Relaxed structures: amorphous Ge71Ba17Nb12 oxide

A learned potential made each cell by melting and quenching, and DFT then relaxed it at 0 K.

A cell of the glass, with its volume free (Ba6Ge25Nb4O66), relaxed in r2SCAN+rVV10:
101
Lattice="11.7233 0 0 0 11.7233 0 0 0 11.7233" pbc="T T T"
O 10.943 3.495 0.263
O 1.317 4.99 0.545
O 11.167 0.874 0.639
Ge 0.504 2.308 0.603
O 11.188 8.895 0.722
O 6.517 3.124 0.84
Ge 2.667 6.255 0.916
O 5.354 0.383 1.111
Ge 9.974 7.578 1.103
Ge 5.177 2.141 1.176
O 4.091 7.461 1.191
O 8.609 8.556 1.319
O 3.651 4.819 1.414
O 1.406 7.251 1.709
O 1.59 2.455 1.941
Ba 8.703 3.895 2.036
Ge 2.896 3.597 2.428
O 1.63 10.194 2.44
Ba 9.932 10.838 2.379
O 10.129 6.446 2.496
Ba 6.293 8.298 2.48
O 4.143 2.341 2.602
O 7.049 5.683 2.802
Ge 1.376 8.582 2.895
O 9.934 1.71 3.159
O 11.419 8.597 3.546
O 2.66 4.505 3.889
O 7.753 10.305 3.883
Ge 10.374 7.269 4.035
O 2.479 7.883 4.125
O 0.429 3.347 4.195
O 4.941 10.166 4.159
Ba 2.856 11.704 4.154
Ge 6.379 5.233 4.3
O 5.989 3.507 4.465
O 4.997 6.329 4.515
O 8.857 7.96 4.562
Nb 10.743 2.251 4.683
O 9.378 3.786 4.728
O 0.199 0.675 4.867
Ge 6.342 10.832 4.866
O 6.25 0.873 5.042
O 11.228 6.108 4.992
O 9.986 10.62 5.067
Nb 3.422 6.885 5.344
Ge 1.696 4 5.366
Ge 8.639 9.512 5.465
O 7.38 5.573 5.706
O 1.233 9.909 5.66
Ge 6.227 2.42 5.849
Ge 11.585 10.901 5.755
O 2.577 2.558 5.87
O 2.395 5.561 6.105
Ge 8.518 4.317 6.157
O 7.094 10.011 6.273
O 10.077 1.886 6.522
O 0.398 4.057 6.646
Ge 11.198 5.523 6.645
O 4.019 7.997 6.69
O 7.606 2.965 6.803
O 3.254 0.146 6.971
O 9.404 8.941 7.029
O 5.057 2.497 7.128
Ge 3.44 1.815 7.221
O 9.603 5.106 7.283
O 11.323 11.286 7.491
O 11.708 6.927 7.552
O 7.036 7.427 7.786
Ge 10.153 0.834 7.872
O 4.71 5.729 8.099
Ba 2.059 9.924 8.088
O 8.539 0.227 8.246
Nb 5.211 7.406 8.293
Ge 8.424 8.342 8.321
O 3.092 2.413 8.875
Ge 11.122 6.917 9.202
O 4 8.71 9.179
O 10.754 1.421 9.439
O 9.454 7.397 9.384
O 7.642 9.485 9.415
O 11.574 5.281 9.708
Ge 8.008 11.151 9.708
O 0.498 8.085 9.883
O 5.579 7.148 10.238
O 6.526 0.173 10.269
Ge 3.035 1.59 10.408
Ba 5.055 4.626 10.42
O 0.347 10.729 10.427
O 3.703 11.681 10.416
Ge 10.868 0.24 10.729
O 1.373 1.815 10.877
O 3.033 6.489 10.889
O 9.257 11.264 10.977
Nb 4.083 8.178 11.065
Ge 0.701 9.179 11.241
Ge 5.224 11.286 11.285
Ge 11.535 5.091 11.448
O 2.42 9.205 11.369
O 4.036 2.499 11.519
O 10.221 6.255 11.68
O 5.306 9.613 11.715

A cell of the glass, with its volume free (Ba6Ge25Nb4O66), relaxed in r2SCAN+rVV10:
101
Lattice="11.5468 0 0 0 11.5468 0 0 0 11.5468" pbc="T T T"
Ge 1.511 0.215 0.024
O 6.639 1.339 0.169
Ba 2.718 7.94 0.182
Ba 10.733 4.934 0.444
O 0.193 7.498 0.455
O 7.029 9.171 0.483
O 8.117 3.844 0.725
O 2.339 1.611 0.805
O 9.724 9.721 0.947
Ge 6.907 5.11 0.994
O 2.885 4.202 1.083
O 5.369 4.331 1.104
O 8.881 7.085 1.055
O 0.242 11.541 1.198
Ge 7.658 2.16 1.262
Ge 10.033 11.467 1.29
Ba 4.62 0.243 1.455
O 9.192 1.462 1.796
O 0.353 3.288 2.119
O 4.112 6.633 2.163
Ge 6.884 9.544 2.236
Nb 1.979 2.699 2.318
Ge 4.117 4.868 2.273
O 5.135 9.134 2.418
O 7.232 5.892 2.574
O 6.987 11.209 2.562
O 4.092 2.355 2.878
O 6.951 2.549 2.877
Nb 9.064 7.092 2.895
O 10.305 5.614 2.97
O 10.07 11.101 3.118
O 7.889 8.579 3.285
O 2.65 4.561 3.39
O 1.617 1.22 3.513
Ge 4.441 7.857 3.454
O 10.574 8.132 3.56
O 5.279 4.547 3.784
Ge 5.474 2.719 3.864
Ge 10.581 9.764 4.097
O 3.055 8.359 4.261
Ge 6.671 5.782 4.371
Ba 8.438 1.083 4.504
O 5.691 7.225 4.52
O 9.922 3.291 4.589
O 8.47 6.123 4.622
O 0.705 10.192 4.56
Ge 0.881 0.388 4.791
Nb 10.314 4.956 4.833
Ge 2.312 4.764 5.125
O 0.664 5.286 5.142
O 5.852 2.013 5.379
O 4.23 11.273 5.446
O 2.424 3.049 5.489
O 9.5 9.942 5.487
O 10.877 0.833 5.584
O 6.465 5.046 5.984
O 3.489 5.739 5.989
O 1.692 0.579 6.392
O 7.179 11.16 6.442
Ba 2.858 9.344 6.506
Ge 8.208 9.755 6.617
Nb 5.299 0.324 6.74
O 9.952 5.147 6.694
O 7.356 8.251 6.652
Ge 5.002 5.436 6.876
Ge 2.112 2.429 7.096
Ge 11.404 0.504 7.269
O 0.208 10.3 7.51
O 3.64 1.738 7.681
O 10.717 7.724 7.697
O 0.47 2.146 7.804
O 5.303 6.925 7.756
O 1.873 4.04 7.977
O 4.901 10.601 7.951
O 4.868 4.285 8.145
Ge 9.924 6.185 8.073
Ge 6.942 7.419 8.162
O 8.957 9.821 8.229
O 10.015 0.661 8.382
O 6.068 1.593 8.418
O 8.209 6.226 8.501
Ge 10.635 9.305 8.471
Ge 4.77 2.675 8.749
Ge 0.438 3.826 9.064
O 11.053 5.387 9.172
O 6.792 8.385 9.613
Ba 7.196 11.204 9.819
O 10.569 2.978 9.909
Ge 10.621 1.226 9.951
O 0.783 0.752 10.06
O 11.355 9.509 10.056
O 4.027 2.886 10.318
O 9.302 7.95 10.342
O 3.389 5.924 10.456
O 1.331 3.879 10.601
Ge 3.053 4.31 10.809
O 9.564 0.4 11.051
Ge 7.694 7.781 11.121
O 6.813 6.25 11.228
Ge 10.58 8.61 11.418
O 2.73 10.564 11.521

A cell of the glass, with its volume free (Ba6Ge24Nb4O64), relaxed in r2SCAN+rVV10:
98
Lattice="11.1797 0 0 0 11.1797 0 0 0 11.1797" pbc="T T T"
Ge 2.352 4.203 0.045
O 0.859 8.062 0.035
Ge 8.191 9.383 0.033
Ge 7.269 1.481 0.38
O 9.234 7.006 0.353
Ge 2.342 10.451 0.503
O 9.213 4.473 0.573
O 6.172 5.638 0.581
O 0.658 10.987 0.575
O 3.117 0.842 0.714
O 5.619 1.551 1.007
O 10.629 1.999 0.997
O 6.805 8.915 1.087
O 2.792 9.014 1.378
Ge 9.48 3.134 1.693
Ge 1.383 7.811 1.705
O 8.017 2.145 1.841
O 2.584 4.077 1.753
Ge 9.617 5.836 1.753
O 8.978 9.322 1.808
Ge 0.402 0.875 2.047
O 0.106 6.333 2.089
Ge 6.503 5.914 2.228
O 8.193 6.5 2.623
O 2.406 6.904 2.823
O 5.728 7.391 2.844
O 1.887 0.055 2.859
O 9.771 4.233 3.011
Nb 7.281 8.69 3.047
O 10.379 0.14 3.115
O 0.515 8.699 3.052
Ge 10.195 9.596 3.058
O 0.777 2.23 3.254
Ge 2.104 3.434 3.294
O 6.289 4.635 3.421
O 6.329 10.031 3.658
Ba 6.056 1.511 3.923
O 3.311 2.34 3.913
O 9.06 8.958 4.232
Nb 1.111 6.514 4.263
O 1.547 4.646 4.408
Nb 2.142 0.758 4.568
O 10.47 6.571 4.778
O 7.217 7.682 4.93
O 8.315 0.782 5.09
Ge 6.874 4.734 5.11
O 3.816 0.191 5.281
Ba 4.604 7.976 5.434
O 7.135 3.112 5.541
O 1.143 10.519 5.452
Ba 9.795 3.11 5.649
O 8.391 5.467 5.602
O 2.016 7.263 5.584
Nb 8.929 7.393 5.688
O 1.295 2.034 5.803
O 5.423 5.354 5.985
O 10.383 8.521 6.472
Ge 8.318 0.134 6.643
O 3.494 3.412 6.73
Ge 0.043 9.978 6.702
O 7.486 9.806 6.942
Ge 4.174 0.312 7.044
O 5.72 1.06 7.031
O 10.09 0.084 7.095
Ge 2.095 2.515 7.314
Ge 4.813 4.382 7.319
O 3.827 9.81 7.419
O 8.345 7.281 7.56
O 2.855 1.038 7.929
O 5.576 7.815 7.869
O 1.493 5.185 8.039
O 8.053 1.216 8.057
Ge 7.12 8.48 8.066
O 6.087 3.569 8.205
O 0.916 9.954 8.259
O 0.857 2.777 8.458
O 9.767 3.944 8.464
O 4.285 5.532 8.509
Ge 6.48 1.864 8.569
Ge 2.552 9.471 8.581
O 2.709 7.773 8.787
Ge 2.683 6.073 8.918
Ge 0.098 4.548 9.028
O 10.721 6.352 9.313
O 5.192 1.006 9.546
Ba 10.338 1.013 9.605
Ba 7.837 5.267 9.592
O 7.184 8.755 9.812
O 7.378 2.501 10.144
O 3.074 10.133 10.096
O 9.74 9.221 10.227
O 3.565 3.152 10.456
Ge 10.495 7.62 10.475
O 0.692 4.094 10.695
O 2.782 5.841 10.692
Ge 4.337 1.646 10.951
Ba 4.871 7.809 10.957
O 8.094 0.016 11.063

A cell of the glass, with its volume free (Ba6Ge24Nb4O64), relaxed in r2SCAN+rVV10:
98
Lattice="11.3943 0 0 0 11.3943 0 0 0 11.3943" pbc="T T T"
O 4.609 4.676 0.083
O 1.251 9.054 0.069
O 9.314 4.906 0.347
Ba 3.636 8.155 0.303
Ge 3.687 1.196 0.354
O 8.34 10.121 0.549
O 5.401 1.408 0.568
Ge 7.482 8.534 0.623
Nb 7.117 0.278 0.705
Ba 7.128 3.86 0.815
Ba 10.827 10.936 0.941
Ba 11.236 3.543 1.228
O 8.246 1.497 1.338
O 9.034 7.837 1.619
O 2.554 1.126 1.724
Ge 3.882 4.67 1.652
O 2.164 5.048 1.854
O 6.381 8.273 2.066
O 4.784 6.099 2.225
O 6.358 10.93 2.237
O 3.959 10.034 2.378
O 11.151 6.07 2.456
O 4.153 3.273 2.723
O 2.149 7.716 2.853
O 1.243 10.454 2.937
Ge 2.832 11.26 2.865
Ge 1.379 6.142 3.011
O 10.374 2.059 3.111
Ge 5.579 9.533 3.093
Nb 9.655 7.233 3.19
O 6.546 4.179 3.583
O 8.956 5.532 3.814
Ge 1.278 8.931 3.814
O 9.206 10.977 3.839
Ge 5.078 6.628 3.905
O 11.079 8.326 3.978
O 4.569 8.254 4.111
Ge 9.283 1.335 4.184
Ge 4.928 3.75 4.235
O 8.515 8.311 4.211
O 3.169 0.525 4.439
O 7.571 1.649 4.587
O 6.355 10.035 4.627
Ge 7.55 5.133 4.737
O 4.183 5.289 4.739
O 1.458 5.899 4.739
Ge 8.09 9.934 4.7
O 6.558 6.568 4.875
O 2.035 9.377 5.34
O 5.183 2.667 5.569
O 0.925 3.284 5.577
Ge 2.408 11.089 5.786
O 9.838 1.565 5.883
Ge 6.914 2.463 6
O 0.865 0.418 6.122
O 7.663 4.081 6.133
Ge 0.758 4.973 6.053
Ge 0.078 1.961 6.354
O 10.503 5.362 6.436
O 8.381 9.983 6.44
O 8.578 7.192 6.882
O 3.58 10.926 7.014
Ba 3.392 7.812 7.157
O 1.81 5.477 7.339
Ge 7.719 8.612 7.39
O 7.038 1.641 7.525
O 5.989 8.393 7.617
Ge 10.006 6.523 7.705
O 11.127 2.328 8.029
O 11.228 7.688 8.044
Ba 9.314 0.225 8.488
O 1.856 9.681 8.741
O 5.448 11.096 8.816
O 1.881 0.992 8.949
O 3.673 4.617 8.928
O 9.308 5.633 9.041
O 7.816 9.395 8.98
Nb 3.224 10.945 8.969
Ge 6.084 1.469 9.072
O 4.309 1.776 9.061
Ge 2.036 5.25 9.1
Ge 5.954 9.428 9.244
O 4.167 9.07 9.274
Ge 0.767 2.214 9.497
O 6.122 3.224 9.801
O 1.012 3.985 9.793
O 2.058 6.839 9.759
Nb 0.437 8.605 9.876
O 10.681 10.004 9.867
Ge 4.349 3.424 10.012
O 7.357 0.833 10.156
Ge 9.286 6.281 10.702
O 11.19 1.669 10.805
O 10.671 7.316 10.778
O 7.702 7.115 10.946
O 3.401 11.088 10.919
O 6.075 9.278 11.045
O 3.056 2.716 11.128

A cell of the glass, with its volume free (Ba6Ge25Nb4O66), relaxed in r2SCAN+rVV10:
101
Lattice="11.5898 0 0 0 11.5898 0 0 0 11.5898" pbc="T T T"
Ba 1.611 6.33 0.083
Ba 8.924 6.543 0.13
Ge 1.839 2.445 0.387
Ge 5.259 4.573 0.416
O 10.94 4.748 0.643
O 7.835 1.971 0.713
O 5.063 2.896 0.921
O 2.334 3.917 1.065
O 3.811 7.82 1.118
O 8.221 10.546 1.076
O 6.363 8.379 1.269
O 1.929 10.544 1.475
O 0.951 1.739 1.808
O 5.213 5.453 1.934
Ge 7.627 9.271 2.099
Ge 8.149 2.711 2.224
O 8.102 4.509 2.439
Ge 3.967 6.61 2.42
O 8.965 8.168 2.394
Ge 1.121 0.143 2.456
O 4.491 0.749 2.558
Ge 5.109 2.397 2.585
O 9.754 2.192 2.669
O 2.361 6.191 2.77
O 11.145 11.204 3.051
O 6.753 2.304 3.243
Ba 0.577 4.371 3.199
O 6.918 9.67 3.674
Ge 10.251 0.972 3.824
O 4.126 3.304 3.75
O 11.125 6.884 3.799
O 4.898 7.263 3.782
O 4.032 9.805 3.821
O 2.083 0.085 3.933
Ge 9.587 7.572 3.968
Ge 3.832 11.54 3.959
Ge 7.825 4.903 4.161
Ge 5.458 8.862 4.187
O 8.841 0.173 4.491
O 8.23 6.566 4.542
O 11.449 1.807 4.784
O 8.896 3.696 4.863
O 6.307 4.8 4.998
O 9.687 8.921 5.123
Ba 0.93 9.284 5.131
Ge 4.733 4.084 5.229
O 4.397 0.468 5.508
O 3.804 5.536 5.619
Ge 9.222 10.548 5.754
O 5.589 8.418 5.882
Ge 4.447 7.064 6.228
O 10.861 11.046 6.194
O 1.794 0.066 6.545
O 4.495 2.93 6.49
O 2.903 7.932 6.512
Ge 9.14 3.551 6.606
Nb 0.191 1.228 6.727
Nb 3.204 1.406 6.838
O 9.998 5.062 6.833
O 1.58 2.54 6.86
O 7.944 10.431 6.868
O 9.953 2.092 6.99
O 0.806 6.203 7.161
O 7.626 3.538 7.458
Ba 6.606 0.939 7.675
O 5.185 6.817 7.782
Ge 1.947 7.314 7.873
Ba 7.652 8.007 7.904
Ge 10.893 5.872 8.063
O 3.941 0.924 8.343
O 10.25 7.509 8.283
O 1.108 8.721 8.479
O 0.018 0.94 8.579
O 5.503 4.604 8.895
O 2.845 6.508 9.133
O 8.39 5.668 9.202
O 10.303 10.131 9.197
Nb 7.282 4.219 9.341
Ge 4.578 6.064 9.348
Ge 11.148 8.61 9.42
O 11.432 5.077 9.518
O 7.175 2.342 9.786
Ge 11.059 11.57 9.901
O 8.06 0.064 9.953
O 9.382 3.268 10.23
O 5.376 7.488 10.191
O 8.183 8.696 10.368
O 0.851 10.733 10.567
Ge 8.571 1.656 10.731
O 0.683 2.675 10.653
Ge 10.973 3.852 10.75
O 4.064 5.269 10.927
O 11.237 7.819 10.922
O 3.439 9.763 10.893
Ge 7.761 10.249 10.944
O 5.98 10.304 11.033
O 10.18 0.866 11.118
O 6.834 4.77 11.253
O 2.854 1.097 11.402
Ge 2.34 11.01 11.399
Nb 4.976 8.759 11.473

A cell of the glass, with its volume free (Ba6Ge24Nb4O64), relaxed in r2SCAN+rVV10:
98
Lattice="11.3862 0 0 0 11.3862 0 0 0 11.3862" pbc="T T T"
Ge 9.251 2.927 0.064
O 1.186 10.044 0.316
O 7.882 1.873 0.373
Ge 6.584 9.122 0.354
Ge 8.384 6.507 0.648
O 0.818 4.188 0.672
O 10.141 6.389 0.698
O 9.616 10.685 0.701
O 6.951 10.747 0.842
O 5.038 5.771 1.228
O 1.406 1.159 1.26
O 4.971 1.289 1.336
O 9.539 3.845 1.522
Ge 1.631 2.868 1.6
Ge 10.876 5.003 1.598
O 5.614 8.494 1.636
O 3.311 3.379 1.683
O 1.762 7.79 2.041
Ge 1.409 9.547 1.99
O 7.562 6.551 2.205
Ge 9.698 10.359 2.427
Ge 4.482 2.415 2.647
Nb 5.726 6.767 2.645
O 5.916 3.422 2.751
O 8.588 9.034 2.826
O 11.268 9.778 2.858
O 2.528 10.421 2.916
O 0.864 2.955 3.191
O 11.287 5.501 3.167
O 9.353 0.338 3.45
O 2.47 5.339 3.505
Ge 2.417 7.08 3.523
Ba 4.889 10.459 3.507
O 4.14 7.507 3.666
O 3.889 1.475 3.931
O 5.839 5.521 4.139
Ge 1.097 4.437 4.224
Ge 6.58 3.73 4.364
O 6.498 7.931 4.373
Ge 7.926 8.943 4.461
Ba 1.393 0.712 4.633
O 7.115 1.991 4.605
O 8.191 4.471 4.657
O 7.271 10.533 4.803
O 1.539 7.417 4.986
Nb 8.413 0.8 5.122
O 9.739 2.203 5.401
O 2.262 3.497 5.381
O 11.256 4.549 5.508
Ge 9.616 3.942 5.577
O 5.39 3.501 5.686
O 8.99 8.324 5.701
O 3.05 9.751 5.705
Nb 5.439 6.679 5.77
O 0.413 9.975 5.842
O 3.835 5.782 6.135
Ge 3.729 3.966 6.203
O 9.574 10.973 6.216
Ge 1.455 8.594 6.278
Ge 10.246 9.304 6.555
O 6.613 5.907 6.819
O 5.262 8.311 6.856
O 7.685 0.878 7.11
O 9.301 4.418 7.249
O 11.327 7.981 7.168
Ge 3.863 9.327 7.183
O 3.881 3.444 7.83
O 2.466 8.431 7.818
Ge 8.938 11.377 8.036
Ba 6.566 3.084 8.118
O 4.422 10.689 8.114
O 10.217 1.166 8.237
O 9.477 9.617 8.22
Ba 7.35 7.725 8.549
Nb 10.317 4.944 8.821
O 0.339 3.312 9.076
O 0.503 5.865 9.066
O 9.361 6.419 9.363
Ge 11.259 1.702 9.504
O 1.042 0.392 9.679
Ba 2.606 4.566 9.654
O 5.279 6.15 9.709
O 8.116 11.272 9.668
Ba 11.357 8.297 9.811
Ge 4.811 10.788 9.809
O 9.176 3.773 9.938
O 5.539 1.001 9.955
O 5.786 9.345 10.161
O 2.944 1.933 10.71
O 5.28 3.559 10.696
O 3.514 10.693 10.959
O 10.47 1.694 11.105
Ge 5.742 5.238 11.058
Ge 1.999 0.275 11.173
Ge 4.641 1.976 11.154
O 7.498 5.193 11.277
O 7.932 8.059 11.26
Ge 8.269 0.199 11.363
